Relaxed structures from a DFT study of an As dangling bond (backed by two Ga) near the interface of Al2O3 on As-terminated GaAs(001)

They can include metastable forms and reference structures, such as a clean host or a free molecule. Learned potentials proposed many of the starting structures, and made any amorphous part.

A reaction's end (Al56As56Ga48H4O78), relaxed in r2SCAN:
242
Lattice="11.3358 0 0 0 11.3358 0 -0.0883 -0.3394 31.3893" pbc="T T T"
As 9.634 3.485 0.061
As 3.638 3.54 0.279
As 1.135 6.548 0.276
As 7.546 7.325 0.312
As 0.876 0.412 0.382
H 0.069 5.491 0.515
As 10.327 10.033 0.561
As 4.862 10.166 0.74
As 6.572 0.601 0.923
Ga 8.59 5.302 1.407
Ga 11.173 2.536 1.634
Ga 2.714 5.29 1.702
Ga 5.388 2.693 1.758
Ga 0.047 8.085 1.818
Ga 5.907 8.198 1.884
Ga 2.765 11.036 1.89
Ga 8.585 10.958 2.086
As 7.082 3.992 3.008
As 9.852 6.699 3.134
As 4.248 6.759 3.058
As 1.328 3.869 3.167
As 4.135 1.183 3.292
As 9.948 1.179 3.304
As 1.452 9.502 3.257
As 7.154 9.557 3.461
Ga 5.663 5.348 4.504
Ga 8.422 2.596 4.58
Ga 11.284 5.316 4.572
Ga 2.881 8.093 4.625
Ga 0.018 10.991 4.639
Ga 2.726 2.563 4.693
Ga 8.562 8.066 4.727
Ga 5.618 11.06 4.673
As 7.064 1.147 6.036
As 9.864 3.945 6.039
As 4.24 3.974 6.007
As 1.409 6.707 6.011
As 4.226 9.583 6.047
As 1.387 1.074 6.089
As 7.04 6.703 6.054
As 9.954 9.571 6.065
Ga 5.635 2.553 7.444
Ga 8.501 11.025 7.429
Ga 11.277 2.498 7.453
Ga 2.826 5.343 7.465
Ga 8.467 5.327 7.484
Ga 0.035 8.15 7.452
Ga 5.658 8.177 7.452
Ga 2.821 10.998 7.489
As 7.087 9.606 8.844
As 4.25 1.111 8.867
As 9.892 1.087 8.898
As 1.386 3.908 8.853
As 7.051 3.927 8.903
As 4.234 6.778 8.883
As 9.912 6.76 8.855
As 1.411 9.565 8.894
Ga 2.801 2.503 10.283
Ga 8.472 2.514 10.312
Ga -0.025 5.329 10.271
Ga 5.657 5.377 10.303
Ga 2.827 8.176 10.326
Ga 8.501 8.186 10.262
Ga -0.025 10.967 10.298
Ga 5.697 11.045 10.27
As 1.397 1.055 11.685
As 7.114 1.081 11.75
As 4.218 3.96 11.68
As 9.854 3.98 11.718
As 1.395 6.715 11.703
As 7.091 6.806 11.717
As 4.275 9.638 11.671
As 9.88 9.558 11.732
Ga 11.266 2.488 13.023
Ga 5.65 2.546 13.054
Ga 11.273 8.078 13.114
Ga 5.697 8.27 13.105
Ga 2.889 11.037 13.12
Ga 2.811 5.335 13.162
Ga 8.498 5.443 13.204
Ga 8.512 10.974 13.214
As 1.385 3.779 14.44
As 1.471 9.459 14.387
As 10.007 1.055 14.531
As 4.3 1.192 14.509
As 6.89 4.098 14.516
As 4.289 6.85 14.498
As 9.931 6.756 14.734
As 7.02 9.629 14.658
H 7.762 3.233 15.389
Ga 0.282 10.987 15.775
Ga 11.206 4.939 15.941
Ga 2.83 8.177 15.937
Ga 2.844 2.515 15.991
Ga 5.696 -0.104 16.061
Ga 5.457 5.402 16.069
Ga 8.518 8.327 16.119
Ga 8.949 1.486 16.753
As 1.89 6.057 17.007
As 9.792 10.216 17.132
As 3.703 10.199 17.158
As 1.885 0.632 17.371
As 3.707 4.361 17.457
As 7.099 6.696 17.501
As 10.205 3.478 17.613
As 6.767 1.264 17.767
H 1.432 6.329 18.423
Al 8.691 5.121 18.587
Al 10.043 9.857 19.439
Al 4.202 10.236 19.515
O 9.72 6.077 19.664
Al 6.375 7.373 19.717
O 10.881 8.318 19.922
O 5.038 8.699 20.001
Al 7.255 0.13 20.144
O 8.403 10.115 20.067
O 5.215 0.239 20.152
O 8.159 4.316 20.159
O 2.217 7.467 20.24
O 2.529 10.284 20.173
O 2.693 1.964 20.273
O 5.44 3.229 20.435
O 5.117 6.231 20.446
Al 1.169 9.044 20.4
O 0.043 10.639 20.45
Al 1.461 0.547 20.463
O 8.277 1.576 20.568
Al 4.411 1.772 20.578
O 0.245 1.937 20.639
O 0.345 4.617 20.641
Al 3.926 7.52 20.706
Al 7.216 3.018 20.772
O 2.832 4.663 20.817
Al 1.539 5.888 20.803
O 7.729 7.735 20.771
Al 1.515 3.248 20.947
Al 9.875 4.734 20.919
Al 9.57 7.401 20.886
Al 4.583 4.676 21.143
Al 9.969 1.646 21.311
Al 7.856 9.242 21.825
O 9.693 3.264 22.079
O 9.589 8.894 22.117
O 7.199 10.912 22.072
O 9.725 6.05 22.153
O 1.041 9.022 22.176
O 1.766 0.588 22.313
O 4.366 1.705 22.358
O 3.759 7.698 22.441
Al 10.917 10.101 22.399
O 10.138 0.387 22.523
O 1.323 6.352 22.519
O 6.993 2.889 22.568
O 1.477 3.424 22.899
O 4.842 4.53 22.861
Al 3.408 0.381 23.043
Al 2.067 7.897 23.027
O 4.116 10.219 22.977
O 6.678 8.511 23.151
Al 4.938 8.792 23.261
Al 5.439 2.606 23.436
Al 8.543 3.058 23.405
Al 1.341 1.783 23.587
Al 7.498 0.215 23.704
Al 1.31 5.04 23.707
Al 9.53 5.928 23.88
O 8.616 1.543 24.221
O 11.177 10.296 24.206
O 5.999 0.917 24.35
O 8.481 4.507 24.36
Al 10.024 0.4 24.53
O 2.741 1.126 24.516
O 8.756 7.387 24.45
O 8.634 10.409 24.549
O -0.043 1.78 24.62
Al 4.605 5.053 24.593
O 11.092 5.356 24.639
O 2.757 5.594 24.594
O 2.058 8.471 24.683
Al 6.747 7.66 24.809
O 4.93 8.227 24.935
O 4.968 3.316 24.952
O 6.286 5.93 25.025
Al 9.119 8.889 25.329
Al 0.775 9.505 25.413
Al 7.5 4.886 25.836
Al 3.494 8.988 25.805
Al 5.615 0.355 25.991
O 4.248 10.583 25.968
Al 2.853 0.536 26.199
O 7.575 8.512 26.26
O 10.723 8.735 26.303
Al -0.029 1.972 26.397
Al 2.731 6.022 26.382
O 1.9 10.345 26.407
O 10.286 0.507 26.516
O 4.15 5.03 26.491
Al 10.819 5.11 26.467
O 8.994 5.613 26.609
Al 4.737 3.377 26.726
O 4.463 1.509 26.839
O 1.698 1.863 26.829
O 6.987 0.053 26.934
O 10.616 3.461 26.968
O 6.561 3.829 26.967
O 1.129 5.608 26.96
O 3.171 7.673 26.97
Al 7.709 8.396 27.986
Al 11.11 8.677 28.117
Al 10.321 0.307 28.286
O 3.764 3.147 28.428
Al 8.837 5.652 28.388
O 7.421 6.729 28.491
Al 6.94 0.132 28.649
Al 1.717 2.353 28.572
O 9.4 8.595 28.63
Al 4.446 1.394 28.746
O 11.193 1.767 28.74
Al 6.818 3.566 28.738
O 10.549 5.511 28.685
O 1.041 7.615 28.685
O 0.19 10.334 28.675
Al 2.962 7.703 28.764
O 8.489 4.015 28.882
Al 1.044 5.734 28.897
O 5.14 -0.241 29.002
O 6.24 1.926 28.996
O 8.794 0.001 29.128
O 2.66 0.885 29.071
Al 10.539 3.537 29.072
O 1.063 3.892 29.149
O 2.909 5.89 29.07
O 7.095 9.521 29.226
O 4.841 7.781 29.3
O 5.669 4.855 29.404
O 2.947 9.424 29.38
Al 3.908 4.487 29.631
Al 1.752 10.738 29.557
Al 6.11 6.566 29.745
Al 4.767 9.541 29.739
Al 8.786 9.711 29.971
H 6.86 0.427 30.856

A reaction's end (Al56As56Ga48H4O78), relaxed in r2SCAN:
242
Lattice="11.3358 0 0 0 11.3358 0 -0.0883 -0.3394 31.3893" pbc="T T T"
As 9.629 3.476 0.057
As 3.638 3.536 0.274
As 1.129 6.539 0.276
As 7.54 7.313 0.318
As 0.872 0.406 0.383
H 0.063 5.482 0.514
As 10.323 10.027 0.56
As 4.857 10.158 0.741
As 6.566 0.594 0.925
Ga 8.579 5.288 1.406
Ga 11.165 2.525 1.633
Ga 2.708 5.278 1.701
Ga 5.38 2.684 1.759
Ga 0.039 8.075 1.817
Ga 5.898 8.185 1.883
Ga 2.756 11.024 1.889
Ga 8.577 10.946 2.087
As 7.074 3.978 3.011
As 4.239 6.746 3.058
As 9.843 6.685 3.128
As 1.32 3.856 3.163
As 4.123 1.171 3.287
As 9.939 1.166 3.304
As 1.442 9.49 3.257
As 7.145 9.544 3.459
Ga 5.652 5.334 4.505
Ga 8.412 2.578 4.584
Ga 11.273 5.3 4.566
Ga 2.869 8.078 4.624
Ga 0.004 10.975 4.641
Ga 2.713 2.547 4.691
Ga 8.55 8.047 4.723
Ga 5.603 11.046 4.665
As 7.047 1.127 6.032
As 9.855 3.932 6.037
As 4.229 3.955 6.005
As 1.395 6.689 6.007
As 4.215 9.57 6.041
As 1.374 1.059 6.088
As 7.031 6.687 6.054
As 9.939 9.549 6.062
Ga 5.624 2.534 7.443
Ga 5.647 8.167 7.445
Ga 8.473 10.993 7.423
Ga 11.264 2.484 7.451
Ga 2.81 5.323 7.458
Ga 8.456 5.309 7.487
Ga 0.018 8.127 7.451
Ga 2.806 10.979 7.486
As 4.237 1.09 8.864
As 9.86 1.066 8.871
As 1.375 3.893 8.856
As 7.04 3.905 8.901
As 9.897 6.742 8.863
As 4.22 6.766 8.862
As 1.395 9.543 8.887
As 7.069 9.577 8.86
Ga 2.801 2.49 10.279
Ga 8.456 2.478 10.309
Ga 11.291 5.306 10.278
Ga 5.65 5.383 10.28
Ga 2.811 8.145 10.316
Ga 8.483 8.153 10.289
Ga 11.267 10.945 10.262
Ga 5.673 11.024 10.277
As 1.343 1.043 11.634
As 9.836 3.937 11.708
As 4.221 3.973 11.658
As 1.379 6.7 11.705
As 7.08 6.755 11.742
As 4.254 9.6 11.675
As 9.86 9.559 11.735
As 7.085 1.057 11.761
Ga 11.232 2.442 13.028
Ga 5.712 2.635 13.043
Ga 2.752 10.953 13.039
Ga 11.253 8.07 13.104
Ga 5.679 8.23 13.114
Ga 2.802 5.316 13.154
Ga 8.433 5.306 13.238
Ga 8.512 10.988 13.239
As 4.058 1.33 14.278
As 1.369 3.76 14.428
As 1.39 9.467 14.443
As 4.301 6.793 14.501
As 9.956 1.086 14.583
As 9.917 6.687 14.647
As 7.055 3.853 14.7
As 7.097 9.514 14.662
H 5.125 0.433 14.911
Ga 11.237 5.019 15.907
Ga 2.848 8.164 15.913
Ga 0.146 10.954 15.893
Ga 2.783 2.523 16.046
Ga 5.511 5.287 16.021
Ga 8.612 8.164 16.145
Ga 8.503 2.35 16.195
Ga 6 10.937 16.371
As 1.925 6.068 17.004
As 9.644 10.092 17.139
As 3.736 10.187 17.143
As 1.88 0.605 17.383
As 10.142 3.583 17.508
As 3.727 4.348 17.457
As 7.06 6.675 17.504
As 6.813 1.347 17.722
H 1.433 6.32 18.413
Al 8.706 5.194 18.599
Al 10.053 9.832 19.419
Al 4.231 10.245 19.516
O 9.737 6.109 19.695
Al 6.396 7.384 19.725
O 10.908 8.319 19.973
O 5.061 8.713 20.012
O 5.273 0.253 20.128
O 8.422 10.13 20.102
Al 7.287 0.146 20.2
O 8.193 4.329 20.156
O 2.238 7.483 20.239
O 2.562 10.3 20.174
O 2.722 1.979 20.264
Al 1.481 0.562 20.44
O 5.468 3.248 20.433
Al 1.191 9.063 20.403
O 0.064 10.649 20.422
O 5.135 6.244 20.453
O 8.29 1.599 20.582
Al 4.444 1.785 20.56
O 0.265 1.956 20.618
O 0.358 4.627 20.624
Al 3.945 7.534 20.712
Al 7.24 3.048 20.786
O 2.845 4.681 20.812
Al 1.547 5.907 20.794
O 7.746 7.747 20.787
Al 1.538 3.263 20.941
Al 9.891 4.754 20.931
Al 9.592 7.419 20.923
Al 4.595 4.689 21.142
Al 9.993 1.662 21.303
Al 7.873 9.257 21.839
O 9.715 3.276 22.083
O 9.604 8.906 22.149
O 7.212 10.93 22.09
O 9.743 6.057 22.176
O 1.069 9.05 22.18
O 1.782 0.61 22.297
O 4.395 1.709 22.342
O 3.772 7.709 22.446
Al 10.936 10.116 22.396
O 10.162 0.403 22.514
O 1.33 6.366 22.514
O 7.011 2.912 22.577
O 1.489 3.44 22.89
O 4.849 4.536 22.86
Al 3.421 0.395 23.03
Al 2.08 7.909 23.028
O 4.135 10.235 22.967
O 6.69 8.528 23.161
Al 4.949 8.807 23.267
Al 5.45 2.619 23.435
Al 8.564 3.068 23.41
Al 1.353 1.797 23.577
Al 7.512 0.229 23.723
Al 1.317 5.054 23.704
Al 9.541 5.936 23.899
O 8.636 1.553 24.224
O 11.201 10.319 24.203
O 6.013 0.935 24.356
O 8.495 4.513 24.37
Al 10.045 0.412 24.53
O 2.753 1.137 24.506
O 8.76 7.394 24.461
O -0.028 1.799 24.614
Al 4.611 5.062 24.593
O 11.106 5.366 24.649
O 2.765 5.606 24.592
O 8.652 10.421 24.556
O 2.068 8.48 24.684
Al 6.753 7.669 24.814
O 4.938 8.237 24.939
O 4.968 3.324 24.95
O 6.294 5.938 25.026
Al 9.125 8.898 25.335
Al 0.786 9.518 25.41
Al 7.507 4.895 25.84
Al 3.501 9 25.808
Al 5.622 0.367 25.993
O 4.258 10.595 25.96
Al 2.863 0.547 26.191
O 7.58 8.525 26.264
O 10.733 8.747 26.3
Al -0.014 1.987 26.39
Al 2.738 6.034 26.38
O 1.914 10.354 26.406
O 10.303 0.52 26.511
O 4.157 5.041 26.49
Al 10.83 5.12 26.477
O 9.002 5.623 26.613
Al 4.74 3.387 26.726
O 4.469 1.518 26.839
O 1.71 1.873 26.827
O 6.995 0.065 26.934
O 10.626 3.47 26.97
O 6.565 3.836 26.966
O 1.141 5.616 26.966
O 3.177 7.683 26.972
Al 7.715 8.404 27.99
Al 11.119 8.685 28.114
Al 10.332 0.32 28.28
O 3.771 3.156 28.425
Al 8.843 5.66 28.392
O 7.427 6.738 28.494
Al 6.947 0.141 28.649
Al 1.724 2.361 28.573
O 9.409 8.603 28.627
Al 4.451 1.401 28.746
O 11.205 1.775 28.742
Al 6.823 3.573 28.738
O 10.556 5.517 28.685
O 1.048 7.624 28.688
O 0.197 10.344 28.671
Al 2.968 7.711 28.765
O 8.493 4.023 28.883
Al 1.052 5.742 28.904
O 5.146 -0.234 29
O 6.245 1.933 28.997
O 8.805 0.015 29.122
O 2.667 0.894 29.074
Al 10.547 3.542 29.076
O 2.917 5.9 29.077
O 1.072 3.9 29.152
O 7.108 9.534 29.228
O 4.849 7.791 29.296
O 5.673 4.862 29.401
O 2.951 9.433 29.379
Al 3.913 4.493 29.632
Al 1.756 10.747 29.556
Al 6.113 6.572 29.744
Al 4.769 9.549 29.738
Al 8.8 9.728 29.963
H 6.856 0.422 30.859

A reaction's end (Al56As56Ga48H4O78), relaxed in r2SCAN:
242
Lattice="11.3358 0 0 0 11.3358 0 -0.0883 -0.3394 31.3893" pbc="T T T"
As 9.63 3.475 0.053
As 3.637 3.534 0.274
As 1.123 6.537 0.272
As 7.541 7.313 0.315
As 0.873 0.406 0.382
H 0.057 5.481 0.515
As 10.324 10.027 0.559
As 4.857 10.158 0.741
As 6.566 0.593 0.924
Ga 8.581 5.287 1.405
Ga 11.165 2.526 1.63
Ga 2.706 5.28 1.698
Ga 5.381 2.683 1.76
Ga 0.039 8.075 1.817
Ga 5.899 8.185 1.882
Ga 2.757 11.025 1.89
Ga 8.578 10.946 2.086
As 7.075 3.978 3.01
As 4.239 6.747 3.056
As 9.843 6.686 3.129
As 1.319 3.858 3.161
As 4.126 1.172 3.29
As 9.939 1.168 3.301
As 1.443 9.491 3.256
As 7.146 9.545 3.458
Ga 5.653 5.335 4.503
Ga 8.413 2.579 4.585
Ga 11.275 5.303 4.568
Ga 2.871 8.079 4.625
Ga 0.006 10.979 4.639
Ga 2.715 2.551 4.69
Ga 8.551 8.05 4.724
Ga 5.607 11.046 4.671
As 7.052 1.127 6.037
As 9.857 3.933 6.037
As 4.23 3.958 6.004
As 1.399 6.692 6.01
As 4.216 9.569 6.045
As 1.376 1.062 6.086
As 7.031 6.689 6.052
As 9.941 9.554 6.061
Ga 5.622 2.534 7.443
Ga 8.482 10.997 7.432
Ga 11.268 2.488 7.453
Ga 2.817 5.327 7.463
Ga 8.456 5.311 7.484
Ga 0.022 8.135 7.45
Ga 5.647 8.162 7.452
Ga 2.808 10.983 7.486
As 4.234 1.092 8.867
As 9.876 1.069 8.882
As 1.382 3.894 8.858
As 7.039 3.907 8.896
As 9.9 6.746 8.855
As 4.224 6.761 8.878
As 1.398 9.55 8.891
As 7.07 9.58 8.859
Ga 2.798 2.488 10.291
Ga 8.453 2.48 10.301
Ga 11.303 5.318 10.27
Ga 5.65 5.362 10.297
Ga 2.815 8.158 10.32
Ga 8.485 8.152 10.28
Ga 5.668 11.02 10.278
Ga 11.293 10.961 10.284
As 1.377 1.041 11.679
As 7.082 1.064 11.747
As 4.226 3.946 11.683
As 9.843 3.945 11.689
As 1.386 6.707 11.706
As 7.085 6.752 11.736
As 4.247 9.61 11.684
As 9.866 9.558 11.723
Ga 11.235 2.465 13.014
Ga 5.666 2.561 13.085
Ga 11.267 8.093 13.098
Ga 5.693 8.241 13.098
Ga 2.84 11.012 13.121
Ga 2.81 5.316 13.151
Ga 8.472 5.331 13.215
Ga 8.47 10.949 13.205
As 1.373 3.765 14.426
As 1.397 9.494 14.436
As 9.951 1.057 14.536
As 4.258 1.18 14.474
As 4.306 6.807 14.495
As 7.038 3.897 14.651
As 9.9 6.747 14.652
As 7.012 9.577 14.666
Ga -0.004 5.146 15.853
Ga 2.861 8.203 15.902
Ga 0.132 10.941 15.912
Ga 5.652 -0.12 16.008
Ga 8.178 2.101 15.955
Ga 2.818 2.489 15.987
Ga 5.494 5.289 16.026
Ga 8.538 8.242 16.129
H 9.74 2.735 16.798
As 1.995 6.101 17.008
As 9.601 10.145 17.148
As 3.688 10.211 17.163
As 1.85 0.621 17.392
As 3.737 4.31 17.447
As 7.055 6.676 17.497
As 6.72 1.292 17.697
As 10.44 3.791 17.668
H 1.438 6.315 18.4
Al 8.679 5.216 18.612
Al 10.049 9.829 19.414
Al 4.228 10.249 19.513
O 9.73 6.109 19.704
Al 6.391 7.385 19.725
O 10.904 8.317 19.97
O 5.059 8.715 20.008
O 5.271 0.26 20.121
O 8.191 4.318 20.143
O 8.418 10.117 20.104
Al 7.281 0.132 20.185
O 2.233 7.484 20.241
O 2.561 10.3 20.181
O 2.714 1.983 20.264
Al 1.472 0.564 20.424
O 5.463 3.248 20.431
Al 1.188 9.065 20.404
O 0.057 10.647 20.422
O 5.129 6.246 20.453
O 8.281 1.592 20.554
Al 4.435 1.787 20.559
O 0.253 1.958 20.614
O 0.352 4.632 20.635
Al 3.941 7.539 20.711
Al 7.233 3.04 20.778
O 2.839 4.68 20.813
Al 1.546 5.909 20.803
O 7.741 7.741 20.79
Al 1.531 3.262 20.945
Al 9.884 4.753 20.941
Al 9.59 7.422 20.931
Al 4.59 4.689 21.14
Al 9.982 1.655 21.297
Al 7.868 9.254 21.84
O 9.7 3.269 22.076
O 7.207 10.929 22.086
O 9.735 6.055 22.182
O 9.6 8.903 22.151
O 1.063 9.049 22.181
O 1.77 0.613 22.291
O 4.387 1.705 22.341
O 3.769 7.71 22.446
Al 10.932 10.118 22.395
O 10.149 0.401 22.511
O 1.325 6.367 22.52
O 7.007 2.901 22.569
O 1.48 3.44 22.893
O 4.848 4.533 22.857
Al 3.408 0.392 23.023
Al 2.076 7.911 23.029
O 4.129 10.235 22.964
O 6.685 8.529 23.161
Al 4.944 8.808 23.268
Al 5.446 2.611 23.432
Al 8.556 3.063 23.41
Al 1.345 1.795 23.577
Al 7.508 0.225 23.72
Al 1.312 5.054 23.71
Al 9.535 5.933 23.907
O 8.629 1.55 24.225
O 11.198 10.323 24.201
O 6.009 0.932 24.354
O 8.487 4.509 24.366
Al 10.039 0.411 24.533
O 2.745 1.132 24.502
O 8.753 7.393 24.461
O -0.036 1.798 24.615
Al 4.609 5.059 24.59
O 2.764 5.603 24.591
O 8.648 10.418 24.555
O 11.1 5.365 24.655
O 2.063 8.48 24.685
Al 6.748 7.668 24.815
O 4.968 3.321 24.948
O 4.933 8.237 24.939
O 6.289 5.936 25.024
Al 9.119 8.896 25.336
Al 0.782 9.518 25.41
Al 7.5 4.89 25.838
Al 3.496 8.999 25.809
Al 5.619 0.365 25.992
O 4.255 10.593 25.958
Al 2.859 0.546 26.189
O 7.574 8.524 26.265
O 10.728 8.746 26.298
Al -0.018 1.984 26.394
Al 2.739 6.03 26.38
O 1.91 10.352 26.406
O 10.299 0.515 26.51
O 4.156 5.037 26.489
Al 10.826 5.12 26.488
O 8.992 5.619 26.608
Al 4.738 3.383 26.724
O 4.466 1.516 26.837
O 1.709 1.873 26.823
O 6.993 0.062 26.933
O 10.619 3.466 26.972
O 6.562 3.831 26.966
O 1.144 5.61 26.965
O 3.176 7.68 26.972
Al 7.711 8.402 27.99
Al 11.116 8.681 28.113
Al 10.33 0.314 28.28
O 3.763 3.152 28.425
Al 8.837 5.658 28.387
O 7.422 6.736 28.492
Al 6.945 0.137 28.649
Al 1.728 2.362 28.569
O 9.405 8.6 28.625
Al 4.448 1.397 28.746
O 11.205 1.77 28.735
Al 6.821 3.57 28.738
O 10.555 5.519 28.663
O 1.046 7.62 28.685
O 0.194 10.339 28.67
Al 2.967 7.708 28.765
O 8.491 4.022 28.881
Al 1.052 5.739 28.902
O 5.144 -0.238 28.999
O 6.242 1.93 28.995
O 8.803 0.01 29.121
O 2.664 0.89 29.07
Al 10.544 3.535 29.068
O 1.066 3.897 29.149
O 2.916 5.897 29.078
O 7.105 9.531 29.228
O 4.846 7.788 29.297
O 5.67 4.858 29.4
O 2.949 9.429 29.379
Al 3.911 4.489 29.633
Al 1.754 10.744 29.556
Al 6.11 6.569 29.745
Al 4.766 9.547 29.74
Al 8.797 9.723 29.964
H 6.856 0.419 30.857

A reaction's end (Al56As56Ga48H4O78), relaxed in r2SCAN:
242
Lattice="11.3358 0 0 0 11.3358 0 -0.0883 -0.3394 31.3893" pbc="T T T"
As 9.627 3.473 0.054
As 3.636 3.532 0.272
As 1.123 6.537 0.273
As 7.538 7.31 0.316
As 0.871 0.405 0.383
H 0.056 5.482 0.51
As 10.324 10.026 0.558
As 4.854 10.156 0.741
As 6.563 0.592 0.924
Ga 8.576 5.285 1.408
Ga 11.163 2.522 1.633
Ga 2.704 5.276 1.699
Ga 5.379 2.681 1.762
Ga 0.037 8.072 1.819
Ga 5.895 8.181 1.883
Ga 2.754 11.023 1.893
Ga 8.575 10.943 2.085
As 7.072 3.976 3.013
As 4.235 6.744 3.056
As 9.84 6.683 3.13
As 1.316 3.855 3.162
As 4.123 1.169 3.291
As 9.936 1.165 3.302
As 1.439 9.489 3.258
As 7.142 9.541 3.457
Ga 5.648 5.332 4.507
Ga 8.41 2.576 4.587
Ga 11.271 5.298 4.57
Ga 2.867 8.076 4.627
Ga 0.001 10.975 4.643
Ga 2.711 2.547 4.693
Ga 8.547 8.047 4.726
Ga 5.604 11.041 4.672
As 7.05 1.123 6.036
As 9.853 3.929 6.04
As 4.225 3.955 6.007
As 1.394 6.687 6.01
As 4.213 9.565 6.046
As 1.372 1.06 6.089
As 7.026 6.686 6.055
As 9.936 9.551 6.064
Ga 5.62 2.528 7.442
Ga 8.477 10.995 7.437
Ga 11.265 2.484 7.46
Ga 2.808 5.322 7.468
Ga 8.451 5.308 7.488
Ga 0.016 8.128 7.452
Ga 5.642 8.158 7.457
Ga 2.804 10.979 7.489
As 4.233 1.09 8.866
As 9.872 1.065 8.888
As 1.375 3.891 8.867
As 7.034 3.9 8.896
As 9.895 6.742 8.86
As 4.217 6.756 8.881
As 1.393 9.543 8.888
As 7.064 9.578 8.864
Ga 2.802 2.486 10.294
Ga 8.451 2.483 10.308
Ga 5.639 5.349 10.296
Ga 11.288 5.311 10.281
Ga 2.806 8.152 10.324
Ga 8.481 8.152 10.285
Ga 5.662 11.02 10.285
Ga 11.291 10.95 10.286
As 1.384 1.031 11.672
As 7.078 1.065 11.75
As 4.222 3.94 11.696
As 9.834 3.942 11.708
As 1.376 6.703 11.711
As 7.078 6.738 11.725
As 4.235 9.608 11.687
As 9.862 9.557 11.73
Ga 11.245 2.445 13.007
Ga 5.679 2.565 13.1
Ga 11.254 8.082 13.109
Ga 5.678 8.217 13.075
Ga 2.827 11.004 13.136
Ga 2.794 5.309 13.159
Ga 8.441 5.328 13.237
Ga 8.484 10.975 13.21
As 1.349 3.766 14.43
As 9.945 1.088 14.538
As 4.252 1.188 14.48
As 4.283 6.811 14.494
As 1.375 9.491 14.455
As 7.029 9.539 14.615
As 7.027 3.889 14.679
As 9.898 6.726 14.664
Ga 11.221 5.033 15.903
Ga 2.823 8.175 15.916
Ga 0.106 10.973 15.899
Ga 5.653 11.134 15.903
Ga 2.79 2.495 15.985
Ga 5.48 5.31 16.021
Ga 8.528 2.43 16.078
Ga 8.53 8.222 16.121
As 1.909 6.066 17.008
As 9.576 10.142 17.143
As 3.697 10.197 17.153
As 1.846 0.611 17.392
As 3.69 4.344 17.434
As 7.034 1.023 17.541
As 10.121 3.587 17.499
As 7.046 6.686 17.502
H 5.937 2.11 17.716
H 1.423 6.301 18.425
Al 8.699 5.21 18.588
Al 10.041 9.841 19.411
Al 4.245 10.26 19.5
O 9.741 6.113 19.687
Al 6.4 7.393 19.723
O 10.906 8.329 19.958
O 5.072 8.732 20.019
O 5.311 0.288 20.093
O 8.412 10.134 20.12
O 8.186 4.341 20.153
O 2.242 7.495 20.232
O 2.578 10.312 20.177
Al 7.271 0.128 20.283
O 2.728 1.988 20.263
Al 1.48 0.571 20.407
O 5.479 3.247 20.421
Al 1.196 9.074 20.393
O 0.064 10.654 20.411
O 5.134 6.256 20.452
O 8.257 1.604 20.561
Al 4.444 1.793 20.574
O 0.26 1.963 20.605
O 0.358 4.631 20.619
Al 3.948 7.551 20.707
Al 7.245 3.07 20.814
O 2.846 4.684 20.805
Al 1.551 5.913 20.777
O 7.751 7.745 20.791
Al 1.536 3.268 20.936
Al 9.89 4.759 20.921
Al 9.599 7.421 20.916
Al 4.596 4.698 21.133
Al 9.986 1.662 21.283
Al 7.878 9.239 21.859
O 9.698 3.271 22.067
O 9.612 8.904 22.149
O 7.207 10.922 22.116
O 9.744 6.057 22.17
O 1.07 9.056 22.17
O 1.774 0.618 22.282
O 4.4 1.699 22.346
O 3.771 7.715 22.443
Al 10.94 10.126 22.386
O 10.146 0.406 22.497
O 1.331 6.369 22.501
O 7.011 2.909 22.593
O 1.485 3.443 22.884
O 4.852 4.533 22.851
Al 3.406 0.388 23.02
Al 2.077 7.911 23.018
O 4.15 10.242 22.951
O 6.688 8.523 23.165
Al 4.946 8.807 23.267
Al 5.45 2.606 23.446
Al 8.572 3.064 23.418
Al 1.348 1.798 23.569
Al 7.516 0.226 23.748
Al 1.316 5.059 23.695
Al 9.541 5.937 23.894
O 8.64 1.551 24.234
O 11.213 10.336 24.191
O 6.016 0.939 24.366
O 8.499 4.513 24.369
Al 10.051 0.412 24.535
O 2.745 1.13 24.498
O 8.756 7.393 24.457
O -0.031 1.805 24.609
Al 4.606 5.06 24.586
O 11.106 5.371 24.643
O 2.763 5.607 24.584
O 8.66 10.416 24.56
O 2.066 8.483 24.675
Al 6.747 7.665 24.818
O 4.953 3.322 24.948
O 4.933 8.237 24.938
O 6.292 5.933 25.021
Al 9.121 8.89 25.34
Al 0.785 9.521 25.401
Al 7.507 4.894 25.839
Al 3.494 9.001 25.808
Al 5.618 0.366 26
O 4.256 10.595 25.952
Al 2.861 0.547 26.187
O 7.575 8.521 26.265
O 10.733 8.75 26.291
Al -0.014 1.99 26.389
Al 2.735 6.034 26.375
O 1.915 10.35 26.4
O 10.308 0.518 26.504
O 4.154 5.042 26.485
Al 10.828 5.121 26.474
O 9 5.626 26.61
Al 4.734 3.388 26.725
O 4.465 1.517 26.838
O 1.712 1.874 26.82
O 6.995 0.059 26.933
O 10.621 3.471 26.961
O 6.562 3.833 26.961
O 1.139 5.616 26.962
O 3.173 7.682 26.968
Al 7.713 8.402 27.991
Al 11.12 8.685 28.109
Al 10.333 0.319 28.276
O 3.763 3.155 28.423
Al 8.841 5.659 28.391
O 7.424 6.736 28.492
Al 6.947 0.137 28.65
Al 1.729 2.364 28.567
O 9.409 8.602 28.619
Al 4.449 1.399 28.748
O 11.206 1.776 28.729
Al 6.821 3.572 28.735
O 10.555 5.516 28.679
O 1.046 7.623 28.683
O 0.197 10.343 28.665
Al 2.967 7.709 28.762
O 8.491 4.022 28.876
Al 1.051 5.742 28.904
O 5.145 -0.238 28.996
O 6.242 1.931 28.992
O 8.807 0.014 29.116
O 2.665 0.891 29.068
Al 10.547 3.541 29.076
O 1.07 3.899 29.147
O 2.916 5.899 29.076
O 7.11 9.535 29.227
O 4.847 7.791 29.292
O 5.669 4.859 29.395
O 2.947 9.431 29.376
Al 3.91 4.491 29.634
Al 1.754 10.746 29.558
Al 6.11 6.569 29.743
Al 4.763 9.548 29.741
Al 8.803 9.728 29.961
H 6.854 0.418 30.856
